Relaxed structures from a DFT study of O on S's site in free-standing monolayer SnS (puckered)

They can include metastable forms and reference structures, such as a clean host or a free molecule. Learned potentials proposed many of the starting structures, and made any amorphous part.

A slab (OS49Sn50, charge +1, net moment 1 μB), relaxed in HSE06:
100
Lattice="19.8228 0 0 0 22.1929 0 0 0 19" pbc="T T F"
S 17.707 20.319 7.79
Sn 15.705 22.183 7.814
Sn 19.744 22.165 7.915
Sn 0.027 17.706 8.003
Sn 15.813 17.684 7.995
Sn 11.812 22.188 8.025
Sn 4.01 0.126 8.106
Sn 15.915 4.427 8.147
Sn 19.816 4.448 8.111
Sn 11.929 4.458 8.146
Sn 11.854 17.67 8.106
Sn 7.927 22.178 8.097
Sn 3.976 4.454 8.189
Sn 7.984 4.534 8.168
Sn 11.941 8.898 8.245
Sn 15.864 8.887 8.206
Sn 19.819 8.885 8.221
Sn 0.01 13.273 8.198
Sn 15.858 13.288 8.187
Sn 7.89 17.734 8.189
Sn 3.943 17.791 8.2
Sn 7.931 8.841 8.301
Sn 3.954 8.888 8.26
Sn 3.967 13.298 8.275
Sn 7.906 13.297 8.287
Sn 11.855 13.292 8.267
S 13.796 20.454 8.332
S 13.921 2.678 8.431
S 17.9 2.651 8.399
S 2.013 20.601 8.422
S 1.919 2.651 8.512
S 6.009 2.801 8.542
S 9.928 2.759 8.521
S 13.839 15.93 8.537
S 17.859 16.032 8.46
S 9.888 20.428 8.482
S 5.923 20.502 8.535
S 1.999 7.143 8.605
S 5.891 7.053 8.63
S 13.898 7.135 8.603
S 9.957 7.15 8.628
S 17.835 7.153 8.582
S 1.994 11.549 8.643
S 13.861 11.589 8.631
S 17.852 11.551 8.606
S 1.974 16.029 8.601
S 5.889 16.039 8.64
S 9.862 15.986 8.599
S 9.851 11.518 8.678
S 5.94 11.557 8.697
O 19.128 22.085 9.932
Sn 17.89 20.255 10.253
S 15.929 0.295 10.395
S 15.933 18.397 10.473
S 19.746 18.506 10.486
S 7.987 0.48 10.618
S 11.926 0.483 10.557
S 4.032 0.65 10.647
S 11.917 18.244 10.603
Sn 18.195 1.619 10.749
S 11.978 4.834 10.692
S 15.898 4.832 10.68
S 19.802 4.91 10.652
S 7.992 4.964 10.726
S 15.86 9.358 10.737
S 15.885 13.831 10.699
S 19.8 13.815 10.71
S 7.906 18.28 10.7
S 3.88 18.384 10.707
S 3.842 4.739 10.767
S 7.878 9.226 10.843
S -0.001 9.324 10.756
S 3.954 9.338 10.795
S 11.915 9.36 10.781
S 3.93 13.817 10.799
S 7.9 13.838 10.803
S 11.87 13.799 10.788
Sn 13.951 2.153 10.927
Sn 13.891 20.021 10.89
Sn 1.959 20.171 10.939
Sn 9.973 2.211 11.031
Sn 2.231 2.551 11.028
Sn 17.836 15.594 11.012
Sn 9.933 19.979 11.02
Sn 6.09 2.26 11.061
Sn 1.906 6.637 11.113
Sn 10.033 6.62 11.142
Sn 13.957 6.573 11.111
Sn 17.826 6.608 11.099
Sn 6.035 6.671 11.133
Sn 17.841 11.08 11.135
Sn 1.952 15.534 11.122
Sn 13.865 15.543 11.068
Sn 9.894 15.568 11.137
Sn 5.946 20.051 11.066
Sn 5.928 11.047 11.21
Sn 9.905 11.028 11.188
Sn 1.961 11.072 11.167
Sn 13.901 11.099 11.157
Sn 5.923 15.567 11.164

A slab (OS49Sn50, charge +1, net moment 1 μB), relaxed in HSE06:
100
Lattice="19.8228 0 0 0 22.1929 0 0 0 19" pbc="T T F"
Sn 0.002 4.428 7.99
Sn 3.968 8.832 8.045
Sn 15.859 8.834 8.045
Sn 0.002 8.858 8.044
Sn 0.002 13.255 8.04
Sn 3.979 13.261 8.044
Sn 15.849 13.262 8.043
Sn 0.004 17.679 8.033
Sn 3.981 0.084 8.084
Sn 15.842 0.086 8.083
Sn 3.976 4.408 8.088
Sn 7.941 4.406 8.083
Sn 11.883 4.407 8.083
Sn 15.85 4.408 8.086
Sn 7.919 8.79 8.062
Sn 11.907 8.791 8.062
Sn 7.937 13.28 8.055
Sn 11.891 13.28 8.054
Sn 3.937 17.737 8.052
Sn 15.895 17.741 8.051
Sn 7.926 17.789 8.068
Sn 11.906 17.79 8.067
Sn 7.929 22.183 8.073
Sn 11.895 22.185 8.073
Sn -0.001 0.245 8.424
S 1.907 2.6 8.398
S 17.918 2.601 8.396
S 5.92 7.044 8.441
S 13.906 7.046 8.439
S 1.984 7.109 8.432
S 17.842 7.111 8.431
S 1.994 11.527 8.433
S 5.972 11.533 8.442
S 9.914 11.539 8.433
S 13.856 11.534 8.441
S 17.833 11.528 8.433
S 1.982 15.962 8.43
S 17.847 15.964 8.43
S 5.907 16.055 8.441
S 9.916 16.056 8.441
S 13.925 16.058 8.44
S 5.91 20.473 8.448
S 13.916 20.476 8.448
S 5.925 2.675 8.473
S 9.912 2.665 8.478
S 13.899 2.677 8.471
S 9.913 7.061 8.452
S 9.913 20.446 8.463
S 1.848 20.675 8.487
S 17.974 20.675 8.485
O 19.819 0.912 10.357
S 0.001 4.885 10.517
S 3.899 0.496 10.61
S 7.904 0.462 10.6
S 11.921 0.464 10.6
S 15.925 0.499 10.609
S 3.913 4.835 10.606
S 15.912 4.835 10.604
S 7.918 4.873 10.608
S 11.907 4.874 10.608
S 0.002 9.322 10.57
S 3.975 9.311 10.571
S 7.929 9.281 10.582
S 11.897 9.282 10.582
S 15.852 9.312 10.571
S 0.003 13.738 10.569
S 3.976 13.751 10.567
S 7.928 13.81 10.573
S 11.902 13.811 10.572
S 15.853 13.752 10.567
S 0.002 18.2 10.553
S 3.877 18.306 10.573
S 7.901 18.257 10.594
S 11.928 18.258 10.593
S 15.95 18.307 10.572
Sn 1.764 2.114 10.938
Sn 18.058 2.116 10.937
Sn 5.912 2.21 11.01
Sn 9.913 2.178 11.003
Sn 13.913 2.212 11.009
Sn 1.972 6.626 10.955
Sn 5.92 6.589 10.974
Sn 9.912 6.612 10.988
Sn 13.906 6.59 10.972
Sn 17.854 6.627 10.954
Sn 5.951 11.043 10.964
Sn 9.913 11.02 10.951
Sn 13.875 11.044 10.964
Sn 1.99 11.053 10.96
Sn 17.837 11.053 10.96
Sn 1.983 15.471 10.957
Sn 5.94 15.511 10.96
Sn 13.889 15.512 10.959
Sn 17.846 15.471 10.957
Sn 9.915 15.554 10.958
Sn 1.933 19.96 10.999
Sn 5.929 20.016 10.971
Sn 9.914 19.971 10.991
Sn 13.898 20.017 10.972
Sn 17.895 19.961 10.999

A slab (OS49Sn50, charge +2), relaxed in HSE06:
100
Lattice="19.8228 0 0 0 22.1929 0 0 0 19" pbc="T T F"
Sn 7.937 13.243 7.913
Sn 11.886 13.243 7.913
Sn 19.821 13.236 7.917
Sn 3.966 13.259 7.911
Sn 15.854 13.257 7.911
Sn 3.926 17.732 7.944
Sn 15.892 17.728 7.947
Sn 0.003 4.356 8.019
Sn 3.921 8.837 7.972
Sn 7.905 8.791 7.971
Sn 11.912 8.792 7.971
Sn 15.9 8.835 7.97
Sn -0.001 8.879 7.968
Sn 19.82 17.695 7.965
Sn 7.917 17.809 7.98
Sn 11.902 17.807 7.979
Sn 4 0.19 8.114
Sn 15.826 0.193 8.116
Sn 8.003 4.419 8.073
Sn 11.819 4.42 8.07
Sn 4.157 4.647 8.121
Sn 15.668 4.648 8.113
Sn 7.93 22.183 8.057
Sn 11.896 22.184 8.057
S 9.912 11.434 8.277
S 1.996 11.507 8.327
S 5.962 11.53 8.321
S 13.858 11.528 8.322
S 17.824 11.504 8.327
S 1.962 15.968 8.334
S 17.858 15.966 8.335
S 5.896 16.055 8.327
S 9.91 16.073 8.328
S 13.923 16.053 8.329
S 1.726 2.361 8.443
S 18.104 2.361 8.447
S 5.835 6.937 8.386
S 13.989 6.93 8.381
S 1.964 7.117 8.399
S 9.91 7.121 8.393
S 17.858 7.116 8.396
S 5.898 20.501 8.436
S 9.913 20.45 8.437
S 13.929 20.503 8.437
S 9.913 2.654 8.521
S 5.961 2.778 8.498
S 13.863 2.779 8.493
S 1.747 20.893 8.499
S 18.078 20.898 8.502
Sn 0.003 0.457 8.82
S 3.972 13.74 10.439
S 15.848 13.738 10.439
S 7.94 13.776 10.428
S 11.881 13.777 10.428
S 0.003 4.889 10.532
S 3.974 9.325 10.489
S 7.882 9.262 10.479
S 11.941 9.256 10.48
S 15.846 9.322 10.487
S -0.002 9.352 10.493
S -0.002 13.715 10.45
S -0.002 18.219 10.495
S 7.892 18.225 10.521
S 11.93 18.225 10.521
S 3.846 18.319 10.465
S 15.976 18.32 10.467
S 7.901 0.456 10.598
S 11.926 0.458 10.597
S 15.941 4.847 10.627
S 3.89 4.858 10.634
S 7.947 4.948 10.596
S 11.875 4.949 10.594
S 3.942 0.554 10.66
S 15.884 0.562 10.661
O 0.005 0.989 10.751
Sn 9.911 10.993 10.812
Sn 5.952 15.486 10.844
Sn 9.91 15.544 10.841
Sn 13.868 15.484 10.845
Sn 1.957 6.677 10.937
Sn 17.866 6.672 10.934
Sn 1.985 11.086 10.872
Sn 5.928 11.081 10.859
Sn 13.893 11.078 10.859
Sn 17.833 11.084 10.872
Sn 1.979 15.452 10.861
Sn 17.84 15.45 10.862
Sn 5.927 19.993 10.943
Sn 13.894 19.991 10.943
Sn 9.913 2.144 11.043
Sn 5.962 2.237 11.044
Sn 13.862 2.243 11.041
Sn 5.937 6.627 10.966
Sn 13.884 6.623 10.96
Sn 9.909 6.7 10.967
Sn 9.91 19.918 10.959
Sn 1.926 19.956 10.984
Sn 17.898 19.956 10.986
Sn 1.845 2.221 11.089
Sn 17.974 2.23 11.089

A slab (OS49Sn50), relaxed in HSE06:
100
Lattice="19.8228 0 0 0 22.1929 0 0 0 19" pbc="T T F"
Sn 15.712 21.948 7.905
Sn 0.041 0.026 7.984
Sn 0.19 17.843 7.966
Sn 15.961 17.787 8.011
Sn 11.836 22.127 8.05
Sn 7.968 0.025 8.087
Sn 4.097 0.185 8.112
Sn 19.77 4.216 8.067
Sn 15.833 4.388 8.058
Sn 11.943 4.466 8.076
Sn 8.092 4.604 8.147
Sn 19.793 8.813 8.137
Sn 15.916 8.888 8.104
Sn 0.068 13.302 8.087
Sn 12.003 13.416 8.148
Sn 16.017 13.453 8.099
Sn 11.772 17.537 8.076
Sn 7.883 17.699 8.133
Sn 4.018 17.782 8.109
Sn 4.07 4.528 8.189
Sn 3.875 8.672 8.177
Sn 8.05 8.981 8.19
Sn 12.063 9.028 8.155
Sn 7.822 13.104 8.162
Sn 3.94 13.234 8.154
S 17.447 19.961 8.222
S 17.748 2.583 8.299
S 13.852 2.674 8.392
S 18.035 16.181 8.404
S 13.732 20.314 8.387
S 9.971 2.764 8.499
S 6.127 2.908 8.53
S 1.875 7.031 8.548
S 17.82 7.098 8.484
S 13.942 7.191 8.523
S 10.092 7.338 8.541
S 9.555 11.139 8.545
S 1.973 11.514 8.519
S 17.902 11.627 8.51
S 14.044 11.773 8.51
S 13.508 15.578 8.479
S 9.773 15.894 8.523
S 2.072 16.045 8.477
S 5.908 15.997 8.531
S 9.868 20.419 8.459
S 5.984 20.538 8.506
S 2.143 20.672 8.464
S 1.527 2.169 8.584
S 5.571 6.666 8.572
S 5.838 11.444 8.581
O 19.082 22.089 9.934
S 15.794 0.347 10.418
S 0.159 18.477 10.449
S 15.55 17.833 10.546
S 11.913 0.436 10.566
S 8.008 0.531 10.608
S 4.148 0.678 10.646
S 15.854 4.818 10.595
S 19.688 4.776 10.596
S 11.98 4.939 10.605
S 15.923 9.414 10.619
S 0.061 13.854 10.592
S 16.046 14.024 10.61
S 11.794 18.141 10.58
S 7.9 18.232 10.645
S 3.999 18.34 10.633
Sn 18.085 1.636 10.686
S 3.565 4.436 10.715
S 8.127 5.102 10.679
S 7.579 8.904 10.714
S 3.845 9.232 10.695
S 19.788 9.316 10.659
S 12.082 9.559 10.678
S 11.545 13.377 10.673
S 7.807 13.696 10.674
S 3.93 13.766 10.671
Sn 18.071 20.317 10.685
Sn 13.925 2.151 10.904
Sn 18.017 15.722 10.945
Sn 13.81 19.796 10.918
Sn 10.014 2.215 11.007
Sn 6.133 2.35 11.044
Sn 17.796 6.55 10.998
Sn 13.971 6.612 11.027
Sn 1.935 11.028 11.044
Sn 17.891 11.114 11.03
Sn 14.057 11.246 11.034
Sn 9.813 15.349 11.043
Sn 5.902 15.479 11.049
Sn 2.019 15.557 10.999
Sn 14.03 15.696 10.99
Sn 9.894 19.936 10.985
Sn 6.004 20.036 11.024
Sn 2.119 20.115 10.959
Sn 2.101 2.294 11.07
Sn 1.833 6.429 11.056
Sn 6.091 6.743 11.085
Sn 10.113 6.774 11.054
Sn 5.845 10.875 11.095
Sn 10.056 11.213 11.063

A slab (OS49Sn50), relaxed in HSE06:
100
Lattice="19.8228 0 0 0 22.1929 0 0 0 19" pbc="T T F"
Sn 15.712 21.974 7.908
Sn 0.042 0.053 7.989
Sn 15.96 17.813 8.012
Sn 0.188 17.871 7.967
Sn 7.969 0.051 8.091
Sn 4.098 0.209 8.114
Sn 19.768 4.24 8.07
Sn 15.832 4.41 8.062
Sn 11.943 4.49 8.079
Sn 8.092 4.627 8.15
Sn 19.791 8.835 8.135
Sn 15.916 8.911 8.103
Sn 0.067 13.326 8.083
Sn 3.938 13.257 8.149
Sn 12.002 13.441 8.146
Sn 16.015 13.477 8.095
Sn 11.772 17.562 8.076
Sn 7.882 17.724 8.132
Sn 4.018 17.808 8.108
Sn 11.836 22.152 8.054
Sn 4.07 4.552 8.191
Sn 3.874 8.696 8.175
Sn 8.05 9.005 8.188
Sn 12.062 9.051 8.154
Sn 7.822 13.128 8.159
S 17.446 19.987 8.225
S 17.747 2.606 8.306
S 13.852 2.697 8.397
S 18.034 16.207 8.403
S 13.732 20.338 8.391
S 9.971 2.788 8.504
S 6.127 2.932 8.533
S 1.874 7.053 8.548
S 17.819 7.121 8.485
S 13.941 7.214 8.524
S 10.091 7.361 8.541
S 9.555 11.164 8.543
S 1.972 11.538 8.516
S 17.9 11.652 8.506
S 14.042 11.796 8.508
S 13.508 15.603 8.478
S 9.772 15.919 8.522
S 5.906 16.021 8.529
S 2.071 16.072 8.474
S 9.867 20.443 8.462
S 5.985 20.563 8.507
S 2.143 20.696 8.466
S 1.528 2.194 8.586
S 5.571 6.692 8.572
S 5.837 11.468 8.577
O 19.084 22.113 9.94
S 15.793 0.37 10.423
S 15.55 17.857 10.547
S 0.158 18.5 10.451
S 11.912 0.459 10.571
S 8.007 0.555 10.612
S 4.147 0.701 10.649
S 15.853 4.843 10.598
S 19.686 4.801 10.598
S 11.979 4.965 10.608
S 15.923 9.44 10.617
S 0.06 13.879 10.587
S 16.044 14.047 10.607
S 11.793 18.163 10.581
S 7.899 18.253 10.645
S 3.998 18.364 10.632
Sn 18.084 1.659 10.693
S 3.563 4.46 10.717
S 8.126 5.128 10.68
S 7.579 8.931 10.711
S 3.844 9.257 10.692
S 19.787 9.341 10.656
S 12.081 9.583 10.677
S 11.545 13.402 10.671
S 7.806 13.72 10.671
S 3.929 13.79 10.667
Sn 18.07 20.341 10.688
Sn 13.924 2.174 10.908
Sn 18.015 15.745 10.944
Sn 13.81 19.819 10.921
Sn 10.014 2.239 11.011
Sn 6.131 2.374 11.047
Sn 13.97 6.638 11.028
Sn 17.794 6.575 11
Sn 1.934 11.053 11.041
Sn 17.89 11.139 11.027
Sn 14.055 11.271 11.032
Sn 9.812 15.374 11.041
Sn 5.9 15.503 11.046
Sn 2.018 15.581 10.995
Sn 14.029 15.72 10.989
Sn 9.893 19.957 10.987
Sn 2.117 20.139 10.961
Sn 6.004 20.059 11.024
Sn 2.1 2.318 11.073
Sn 1.832 6.453 11.056
Sn 6.09 6.769 11.085
Sn 10.112 6.8 11.055
Sn 5.844 10.901 11.092
Sn 10.054 11.237 11.061

A slab (OS49Sn50, charge +1, net moment 1 μB), relaxed in HSE06:
100
Lattice="19.8228 0 0 0 22.1929 0 0 0 19" pbc="T T F"
Sn 15.716 21.951 7.893
Sn 0.04 0.033 7.994
Sn 0.182 17.833 7.957
Sn 15.961 17.793 7.994
Sn 11.834 22.135 8.039
Sn 7.962 0.032 8.079
Sn 4.083 0.185 8.106
Sn 19.769 4.22 8.063
Sn 15.829 4.394 8.056
Sn 11.941 4.469 8.079
Sn 8.08 4.598 8.139
Sn 19.791 8.817 8.122
Sn 15.914 8.893 8.09
Sn 12.049 9.027 8.142
Sn 0.066 13.318 8.094
Sn 12.002 13.429 8.144
Sn 16.001 13.455 8.1
Sn 11.769 17.54 8.063
Sn 7.878 17.698 8.12
Sn 4.018 17.779 8.098
Sn 4.072 4.539 8.182
Sn 3.873 8.68 8.163
Sn 8.051 8.999 8.177
Sn 7.819 13.116 8.161
Sn 3.936 13.245 8.154
S 17.443 19.963 8.229
S 17.741 2.597 8.315
S 13.848 2.685 8.411
S 18.021 16.178 8.42
S 13.73 20.326 8.388
S 9.971 2.776 8.517
S 6.119 2.908 8.544
S 17.813 7.11 8.489
S 13.936 7.207 8.527
S 1.965 11.534 8.532
S 17.894 11.652 8.52
S 14.033 11.78 8.527
S 13.504 15.588 8.496
S 9.774 15.904 8.537
S 2.068 16.05 8.491
S 5.908 15.999 8.544
S 9.865 20.434 8.459
S 5.98 20.549 8.506
S 2.136 20.669 8.471
S 1.522 2.178 8.601
S 5.573 6.681 8.575
S 1.873 7.042 8.551
S 10.081 7.343 8.55
S 9.557 11.156 8.56
S 5.835 11.46 8.591
O 19.075 22.09 9.946
S 15.792 0.355 10.411
S 0.151 18.473 10.442
S 15.545 17.845 10.532
S 11.911 0.441 10.56
S 8.006 0.537 10.603
S 4.138 0.678 10.644
S 15.845 4.838 10.596
S 19.685 4.791 10.595
S 11.975 4.962 10.608
S 19.782 9.329 10.648
S 15.919 9.429 10.608
S 0.052 13.871 10.602
S 16.03 14.033 10.611
S 7.9 18.243 10.635
S 11.792 18.159 10.568
S 4.002 18.343 10.625
Sn 18.085 1.64 10.701
S 3.568 4.453 10.709
S 8.117 5.108 10.671
S 7.581 8.921 10.702
S 3.843 9.243 10.685
S 12.072 9.562 10.668
S 11.546 13.389 10.669
S 7.809 13.706 10.676
S 3.927 13.776 10.675
Sn 18.068 20.313 10.693
Sn 13.925 2.149 10.924
Sn 13.809 19.808 10.919
Sn 10.011 2.212 11.026
Sn 13.967 6.626 11.033
Sn 17.795 6.559 11.008
Sn 17.889 11.118 11.042
Sn 2.019 15.565 11.019
Sn 14.03 15.716 11.007
Sn 18.005 15.723 10.963
Sn 9.889 19.944 10.987
Sn 6.001 20.04 11.026
Sn 2.115 20.107 10.967
Sn 2.105 2.311 11.089
Sn 6.122 2.344 11.06
Sn 1.833 6.439 11.063
Sn 6.092 6.76 11.089
Sn 10.095 6.778 11.065
Sn 5.842 10.883 11.107
Sn 1.933 11.031 11.059
Sn 10.057 11.225 11.078
Sn 14.044 11.241 11.051
Sn 9.812 15.356 11.06
Sn 5.9 15.484 11.067

A slab (OS49Sn50, charge -1, net moment 1 μB), relaxed in HSE06:
100
Lattice="19.8228 0 0 0 22.1929 0 0 0 19" pbc="T T F"
Sn 0.034 17.676 7.925
Sn 15.817 17.671 7.945
Sn 11.842 17.624 7.97
Sn 3.97 17.705 8.018
Sn 7.905 17.68 8.021
Sn 15.77 22.011 7.953
Sn 19.656 21.962 8.016
Sn 11.864 22.121 8.026
Sn 3.929 0.023 8.06
Sn 0.012 4.362 8.114
Sn 7.969 4.427 8.14
Sn 3.996 4.468 8.114
Sn 0.003 8.843 8.134
Sn 7.99 8.845 8.138
Sn 3.993 8.859 8.115
Sn 3.987 13.24 8.062
Sn 7.948 13.22 8.068
Sn 0.007 13.269 8.051
Sn 11.902 13.28 8.078
Sn 15.863 13.292 8.056
S 17.692 20.132 8.111
Sn 7.911 22.188 8.055
Sn 11.983 4.384 8.164
Sn 11.962 8.805 8.152
Sn 15.89 8.814 8.156
Sn 16.004 4.276 8.258
S 13.779 15.86 8.345
S 17.868 15.972 8.33
S 13.784 20.306 8.308
S 2.035 15.928 8.365
S 9.837 15.908 8.399
S 5.931 15.955 8.419
S 1.995 20.421 8.361
S 9.87 20.422 8.386
S 5.923 20.468 8.406
S 13.954 2.622 8.506
S 2.018 2.71 8.483
S 5.959 2.712 8.484
S 9.949 2.682 8.485
S 2.002 7.136 8.507
S 5.98 7.12 8.504
S 9.973 7.088 8.531
S 1.993 11.524 8.46
S 5.961 11.485 8.476
S 9.91 11.489 8.473
S 17.847 11.549 8.467
S 13.895 11.558 8.477
S 18.013 2.548 8.624
S 13.936 7.057 8.551
S 17.863 7.102 8.562
O 19.252 21.932 10.056
S 15.789 18.071 10.437
S 0.052 18.203 10.414
S 15.858 0.174 10.464
S 0.008 13.803 10.548
S 11.838 18.128 10.47
S 3.961 18.217 10.536
S 7.896 18.203 10.526
S 7.923 0.442 10.577
S 11.904 0.374 10.55
S 3.912 0.469 10.584
S 0.069 4.901 10.639
S 3.985 4.92 10.641
S 3.976 9.342 10.633
S 0.011 9.366 10.643
S 7.912 13.734 10.577
S 3.972 13.75 10.571
S 11.863 13.757 10.583
S 15.879 13.846 10.552
S 11.951 4.837 10.684
S 7.965 4.891 10.66
S 7.958 9.312 10.654
S 11.94 9.348 10.655
S 15.88 9.362 10.659
Sn 17.983 20.169 10.688
S 15.924 4.831 10.75
Sn 13.934 19.855 10.847
Sn 18.587 1.528 10.936
Sn 1.987 15.525 10.893
Sn 5.952 15.478 10.939
Sn 9.91 15.488 10.932
Sn 13.885 15.598 10.884
Sn 17.845 15.611 10.87
Sn 1.981 19.93 10.861
Sn 9.924 19.892 10.898
Sn 5.942 19.962 10.913
Sn 14.019 1.956 10.981
Sn 9.954 2.126 10.982
Sn 5.909 2.159 10.988
Sn 1.968 2.336 10.994
Sn 5.985 6.646 11.019
Sn 9.975 6.587 11.044
Sn 2.009 6.66 11.023
Sn 1.998 11.096 10.986
Sn 5.976 11.059 11
Sn 9.944 11.078 10.996
Sn 13.901 11.107 11
Sn 17.854 11.112 10.99
Sn 13.946 6.557 11.069
Sn 17.884 6.582 11.075

A slab (OS49Sn50, charge -1, net moment 1 μB), relaxed in HSE06:
100
Lattice="19.8228 0 0 0 22.1929 0 0 0 19" pbc="T T F"
Sn -0.001 4.447 7.906
Sn -0.001 0.102 8.006
Sn 4.019 4.443 8.038
Sn 15.804 4.443 8.038
Sn 3.98 22.121 8.006
Sn 15.843 22.125 8.012
Sn 7.951 4.427 8.109
Sn 11.876 4.428 8.11
Sn -0.002 8.87 8.074
Sn 4.007 8.871 8.11
Sn 15.815 8.872 8.111
Sn -0.001 13.281 8.131
Sn -0.002 17.69 8.085
Sn 7.943 22.176 8.111
Sn 11.885 22.179 8.115
Sn 7.963 8.881 8.173
Sn 11.864 8.882 8.175
Sn 4.005 13.295 8.156
Sn 7.949 13.335 8.214
Sn 11.877 13.337 8.215
Sn 15.817 13.297 8.158
Sn 3.964 17.743 8.152
Sn 15.858 17.746 8.158
Sn 7.944 17.77 8.189
Sn 11.883 17.772 8.192
S 1.997 2.719 8.25
S 17.827 2.717 8.251
S 5.951 2.655 8.416
S 13.873 2.652 8.415
S 1.998 7.135 8.406
S 17.824 7.134 8.408
S 1.918 20.484 8.445
S 9.913 2.638 8.462
S 5.971 7.109 8.487
S 9.912 7.08 8.514
S 13.853 7.108 8.488
S 5.978 11.548 8.544
S 13.845 11.547 8.546
S 1.998 11.555 8.485
S 17.825 11.555 8.487
S 1.993 15.969 8.492
S 17.83 15.969 8.496
S 5.952 20.393 8.47
S 9.914 20.405 8.511
S 13.874 20.394 8.476
S 17.905 20.484 8.451
S 9.912 11.561 8.572
S 5.93 16.018 8.556
S 9.913 15.996 8.579
S 13.894 16.018 8.561
O 0.002 0.847 9.984
S 0.001 4.849 10.443
S 3.886 0.439 10.499
S 15.939 0.443 10.505
S 7.894 0.464 10.619
S 11.93 0.467 10.622
S 3.938 4.839 10.568
S 15.885 4.838 10.569
S 7.915 4.855 10.633
S 11.908 4.855 10.634
S 0.001 9.296 10.599
S 3.957 9.299 10.635
S 15.866 9.301 10.636
S 0.002 18.162 10.596
Sn 1.692 2.031 10.704
Sn 18.136 2.032 10.705
S 7.932 9.314 10.697
S 11.891 9.314 10.698
S 0.002 13.74 10.651
S 3.956 13.749 10.675
S 7.914 13.808 10.731
S 11.909 13.808 10.733
S 15.867 13.751 10.677
S 3.892 18.27 10.669
S 7.907 18.258 10.7
S 11.917 18.259 10.703
S 15.933 18.272 10.675
Sn 5.842 2.198 10.93
Sn 13.98 2.199 10.93
Sn 1.954 6.604 10.909
Sn 17.871 6.601 10.911
Sn 1.918 19.993 10.947
Sn 9.91 2.178 10.981
Sn 5.901 6.587 10.992
Sn 9.91 6.581 11.023
Sn 13.922 6.585 10.994
Sn 1.966 11.067 10.997
Sn 17.86 11.065 10.999
Sn 1.963 15.525 11.012
Sn 17.865 15.522 11.017
Sn 5.902 20.018 11.001
Sn 9.91 19.984 11.041
Sn 13.921 20.017 11.007
Sn 17.91 19.991 10.953
Sn 5.917 11.048 11.053
Sn 9.91 11.042 11.082
Sn 13.905 11.046 11.055
Sn 5.901 15.522 11.068
Sn 9.91 15.538 11.094
Sn 13.922 15.519 11.073

A slab (OS49Sn50), relaxed in HSE06:
100
Lattice="19.8228 0 0 0 22.1929 0 0 0 19" pbc="T T F"
Sn 0 4.47 7.95
Sn 3.945 22.151 8.037
Sn 15.878 22.151 8.036
Sn 0 0.13 8.057
Sn 7.931 4.411 8.1
Sn 11.892 4.411 8.099
Sn 3.989 4.451 8.058
Sn 15.833 4.451 8.058
Sn 0 8.893 8.086
Sn 3.981 8.881 8.101
Sn 7.935 8.861 8.129
Sn 11.887 8.86 8.129
Sn 15.842 8.881 8.101
Sn 0 13.308 8.114
Sn 3.977 13.313 8.126
Sn 7.934 13.328 8.149
Sn 11.888 13.328 8.149
Sn 15.845 13.313 8.126
Sn 0 17.722 8.09
Sn 3.944 17.764 8.134
Sn 7.925 17.785 8.147
Sn 11.897 17.784 8.147
Sn 15.878 17.764 8.134
Sn 7.92 22.178 8.101
Sn 11.902 22.178 8.101
S 1.984 2.729 8.318
S 17.839 2.729 8.318
S 5.937 2.681 8.449
S 13.886 2.681 8.448
S 1.991 7.155 8.447
S 17.832 7.155 8.447
S 9.911 2.672 8.481
S 5.952 7.13 8.495
S 9.911 7.116 8.503
S 13.87 7.13 8.495
S 1.991 11.577 8.493
S 5.965 11.58 8.517
S 9.911 11.596 8.528
S 13.857 11.58 8.517
S 17.831 11.577 8.494
S 1.987 15.993 8.501
S 9.911 16.046 8.537
S 17.835 15.994 8.501
S 5.924 16.056 8.534
S 13.898 16.056 8.534
S 5.936 20.431 8.479
S 9.911 20.449 8.505
S 13.886 20.431 8.479
S 1.913 20.507 8.5
S 17.91 20.507 8.5
O 0 0.857 10.047
S 3.889 0.47 10.537
S 15.934 0.471 10.537
S 0 4.896 10.487
S 7.898 0.477 10.615
S 11.924 0.477 10.616
S 3.944 4.879 10.589
S 7.92 4.883 10.622
S 11.903 4.882 10.622
S 15.879 4.878 10.589
S 3.967 9.344 10.626
S 15.855 9.344 10.626
S 0 9.351 10.609
S 0 13.777 10.638
S 3.969 13.786 10.647
S 15.853 13.786 10.647
S 0 18.191 10.608
S 7.936 9.34 10.65
S 11.887 9.34 10.65
S 7.925 13.823 10.669
S 11.898 13.822 10.669
S 3.913 18.282 10.66
S 7.912 18.273 10.667
S 11.91 18.273 10.667
S 15.909 18.282 10.66
Sn 1.689 2.026 10.773
Sn 18.133 2.026 10.772
Sn 5.865 2.207 10.968
Sn 9.911 2.192 11.002
Sn 13.957 2.207 10.968
Sn 1.97 6.615 10.957
Sn 5.925 6.608 11.01
Sn 9.911 6.613 11.018
Sn 13.897 6.608 11.01
Sn 17.853 6.615 10.957
Sn 1.983 11.078 11.012
Sn 5.947 11.074 11.032
Sn 9.911 11.073 11.043
Sn 13.876 11.074 11.032
Sn 17.839 11.078 11.012
Sn 1.977 15.516 11.023
Sn 5.938 15.535 11.047
Sn 13.885 15.535 11.047
Sn 17.845 15.516 11.023
Sn 1.945 19.966 10.997
Sn 5.926 20.026 11.01
Sn 9.911 20.003 11.033
Sn 13.896 20.025 11.01
Sn 17.877 19.966 10.998
Sn 9.911 15.562 11.05
